Relaxed crystal structures

Pb5Bi3 (Cmmm), relaxed in r2SCAN+rVV10:
{"group": "Cmmm", "cell": {"a": 9.996, "b": 9.845, "c": 5.019}, "sites": [["Bi", "2a", 0, 0, 0], ["Bi", "4h", 0.2445, 0, 0.5], ["Pb", "2b", 0.5, 0, 0], ["Pb", "4e", 0.25, 0.25, 0], ["Pb", "4j", 0, 0.2522, 0.5]]}
